Relaxed structures: Fm-3m KF(100) on P42/mbc SeO2(100)

6 cells of KF(100) on 2 of SeO2(100), with [001] along [001]; the film is strained by +4.2% and −4.1% in the plane and +0.4% along its normal. The learned potential PET-MAD placed the film on the substrate, for up to three pairs of terminations. DFT then relaxed up to 6 Å on each side of the interface, with the rest of the substrate held and the rest of the film rigid, and the same atoms of each slab alone.

The interface (42 F, 42 K, 80 O and 40 Se atoms), relaxed in r2SCAN+rVV10:
204
Lattice="5.0592 0 0 0 16.4874 0 0 0 53.76" pbc="T T F"
O 5.044 2.524 6.833
O 5.044 10.768 6.833
Se 5.049 2.302 8.406
Se 5.049 10.546 8.406
O 1.252 0.961 8.592
O 3.795 0.953 8.606
O 1.252 9.204 8.592
O 3.795 9.197 8.606
O 2.537 3.682 8.764
O 2.537 11.926 8.764
Se 2.529 5.262 9.123
Se 2.529 13.506 9.123
Se 2.516 1.067 9.829
Se 2.516 9.311 9.829
O 1.21 5.241 10.332
O 2.512 7.723 10.289
O 1.21 13.484 10.332
O 2.512 15.967 10.289
O 3.812 5.259 10.377
O 3.812 13.502 10.377
Se 5.05 6.588 10.513
Se 5.05 14.831 10.513
O 5.055 1.466 11.177
O 5.055 9.709 11.177
O 0.01 6.756 12.123
O 0.01 14.999 12.123
Se 5.058 1.723 12.78
O 1.27 3.013 12.841
O 3.791 3.016 12.843
Se 5.058 9.966 12.78
O 1.27 11.256 12.841
O 3.791 11.26 12.843
O 2.53 0.502 13.129
O 2.53 8.746 13.129
Se 2.53 7.13 13.413
Se 2.53 15.373 13.413
Se 2.53 3.008 14.131
Se 2.53 11.251 14.131
O 2.53 4.624 14.416
O 2.53 12.868 14.416
Se 0 5.824 14.719
O 1.265 7.114 14.703
O 3.794 7.114 14.703
Se 0 14.068 14.719
O 1.265 15.357 14.703
O 3.794 15.357 14.703
O 0 2.704 15.331
O 0 10.948 15.331
O 0 5.539 16.336
O 0 13.783 16.336
Se 0 2.42 16.947
Se 0 10.664 16.947
O 1.265 1.13 16.963
O 3.794 1.13 16.963
O 1.265 9.374 16.963
O 3.794 9.374 16.963
O 2.53 3.619 17.251
O 2.53 11.863 17.251
Se 2.53 5.236 17.535
Se 2.53 13.48 17.535
Se 2.53 1.114 18.253
Se 2.53 9.358 18.253
O 2.53 7.741 18.538
O 2.53 15.985 18.538
O 1.265 5.252 18.825
O 3.794 5.252 18.825
Se 0 6.542 18.841
O 1.265 13.495 18.825
O 3.794 13.495 18.825
Se 0 14.786 18.841
O 0 1.417 19.453
O 0 9.661 19.453
O 0 6.826 20.457
O 0 15.07 20.457
Se 0 1.702 21.069
O 1.265 2.992 21.085
O 3.794 2.992 21.085
Se 0 9.946 21.069
O 1.265 11.236 21.085
O 3.794 11.236 21.085
O 2.53 0.502 21.373
O 2.53 8.746 21.373
Se 2.53 7.13 21.657
Se 2.53 15.373 21.657
Se 2.53 3.008 22.375
Se 2.53 11.251 22.375
O 2.522 4.608 22.669
O 2.537 12.852 22.669
O 1.264 7.125 22.934
O 3.793 7.111 22.944
O 1.269 15.359 22.947
O 3.794 15.372 22.936
Se 0.007 5.825 22.971
Se 5.053 14.074 22.974
O 4.915 2.659 23.673
O 0.146 10.901 23.674
O 0.032 5.533 24.569
O 5.029 13.781 24.571
O 1.322 1.339 25.312
Se 5.042 2.582 25.289
O 3.739 9.583 25.311
Se 0.018 10.826 25.29
O 2.727 3.679 25.558
O 2.334 11.921 25.558
O 3.936 1.188 25.701
O 1.121 9.43 25.7
Se 2.674 5.289 25.928
Se 2.386 13.531 25.93
Se 2.452 1.249 26.71
Se 2.606 9.492 26.708
O 2.676 7.901 26.995
O 2.381 16.145 26.996
O 1.371 5.212 27.114
O 3.69 13.455 27.116
O 3.914 5.3 27.197
Se 0.142 6.615 27.18
O 1.144 13.543 27.198
Se 4.917 14.859 27.18
O 0.164 7.03 28.712
O 4.895 15.272 28.712
F 3.817 2.796 30.851
K 3.825 5.616 30.916
F 1.24 11.04 30.851
K 1.232 13.86 30.917
K 3.832 0.03 31.002
F 1.312 0.161 31.027
K 1.288 2.849 31.035
K 1.225 8.274 31.002
F 3.745 8.405 31.027
K 3.769 11.092 31.035
F 1.303 5.511 31.093
F 3.754 13.755 31.093
K 1.279 0.074 33.637
F 3.809 0.098 33.622
F 1.274 2.823 33.633
K 3.804 2.837 33.587
F 3.806 5.57 33.59
F 1.248 8.341 33.622
K 3.778 8.318 33.637
K 1.254 11.08 33.587
F 3.783 11.067 33.633
F 1.251 13.814 33.59
K 1.276 5.581 33.657
K 3.781 13.824 33.657
F 1.264 0.082 36.27
K 3.794 0.082 36.27
K 1.264 2.83 36.27
F 3.794 2.83 36.27
F 1.264 5.578 36.27
K 3.794 5.578 36.27
K 1.264 8.326 36.27
F 3.794 8.326 36.27
F 1.264 11.074 36.27
K 3.794 11.074 36.27
K 1.264 13.822 36.27
F 3.794 13.822 36.27
K 1.264 0.082 38.918
F 3.794 0.082 38.918
F 1.264 2.83 38.918
K 3.794 2.83 38.918
K 1.264 5.578 38.918
F 3.794 5.578 38.918
F 1.264 8.326 38.918
K 3.794 8.326 38.918
K 1.264 11.074 38.918
F 3.794 11.074 38.918
F 1.264 13.822 38.918
K 3.794 13.822 38.918
F 1.264 0.082 41.567
K 3.794 0.082 41.567
K 1.264 2.83 41.567
F 3.794 2.83 41.567
F 1.264 5.578 41.567
K 3.794 5.578 41.567
K 1.264 8.326 41.567
F 3.794 8.326 41.567
F 1.264 11.074 41.567
K 3.794 11.074 41.567
K 1.264 13.822 41.567
F 3.794 13.822 41.567
K 1.272 0.091 44.217
F 3.799 0.083 44.226
F 1.27 2.83 44.226
K 3.802 2.839 44.217
K 1.272 5.587 44.217
F 3.799 5.578 44.226
F 1.27 8.326 44.226
K 3.802 8.335 44.217
K 1.272 11.083 44.217
F 3.799 11.074 44.226
F 1.27 13.822 44.226
K 3.802 13.83 44.217
F 1.263 0.079 46.845
F 3.792 2.827 46.845
F 1.263 5.575 46.845
F 3.792 8.323 46.845
F 1.263 11.071 46.845
F 3.792 13.819 46.845
K 3.793 0.083 46.867
K 1.263 2.831 46.867
K 3.793 5.579 46.867
K 1.263 8.327 46.867
K 3.793 11.075 46.867
K 1.263 13.822 46.867

The strained slab of Fm-3m KF(100) alone (42 F and 42 K atoms), relaxed in r2SCAN+rVV10:
84
Lattice="5.0592 0 0 0 16.4874 0 0 0 30.24" pbc="T T F"
F 1.261 0.083 7.196
K 3.79 0.085 7.172
K 1.264 2.833 7.173
F 3.792 2.829 7.196
F 1.264 5.579 7.192
K 3.794 5.583 7.17
K 1.262 8.329 7.172
F 3.791 8.325 7.195
F 1.262 11.074 7.196
K 3.792 11.077 7.173
K 1.263 13.827 7.171
F 3.792 13.823 7.191
K 1.265 0.084 9.828
F 3.793 0.083 9.82
F 1.264 2.835 9.818
K 3.795 2.836 9.826
K 1.264 5.581 9.828
F 3.793 5.582 9.818
F 1.264 8.328 9.82
K 3.794 8.327 9.828
K 1.264 11.08 9.826
F 3.792 11.078 9.818
F 1.262 13.826 9.818
K 3.793 13.825 9.828
F 1.267 0.084 12.473
K 3.796 0.084 12.473
K 1.267 2.832 12.473
F 3.796 2.832 12.473
F 1.267 5.58 12.473
K 3.796 5.58 12.473
K 1.267 8.328 12.473
F 3.796 8.328 12.473
F 1.267 11.075 12.473
K 3.796 11.075 12.473
K 1.267 13.823 12.473
F 3.796 13.823 12.473
K 1.267 0.084 15.122
F 3.796 0.084 15.122
F 1.267 2.832 15.122
K 3.796 2.832 15.122
K 1.267 5.58 15.122
F 3.796 5.58 15.122
F 1.267 8.328 15.122
K 3.796 8.328 15.122
K 1.267 11.075 15.122
F 3.796 11.075 15.122
F 1.267 13.823 15.122
K 3.796 13.823 15.122
F 1.267 0.084 17.77
K 3.796 0.084 17.77
K 1.267 2.832 17.77
F 3.796 2.832 17.77
F 1.267 5.58 17.77
K 3.796 5.58 17.77
K 1.267 8.328 17.77
F 3.796 8.328 17.77
F 1.267 11.075 17.77
K 3.796 11.075 17.77
K 1.267 13.823 17.77
F 3.796 13.823 17.77
K 1.275 0.092 20.42
F 3.802 0.084 20.43
F 1.272 2.832 20.43
K 3.804 2.84 20.42
K 1.275 5.588 20.42
F 3.802 5.58 20.43
F 1.272 8.328 20.43
K 3.804 8.336 20.42
K 1.275 11.084 20.42
F 3.802 11.075 20.43
F 1.272 13.823 20.43
K 3.804 13.832 20.42
F 1.265 0.081 23.048
F 3.795 2.829 23.048
F 1.265 5.577 23.048
F 3.795 8.324 23.048
F 1.265 11.072 23.048
F 3.795 13.82 23.048
K 3.795 0.084 23.07
K 1.266 2.832 23.07
K 3.795 5.58 23.07
K 1.266 8.328 23.07
K 3.795 11.076 23.07
K 1.266 13.824 23.07
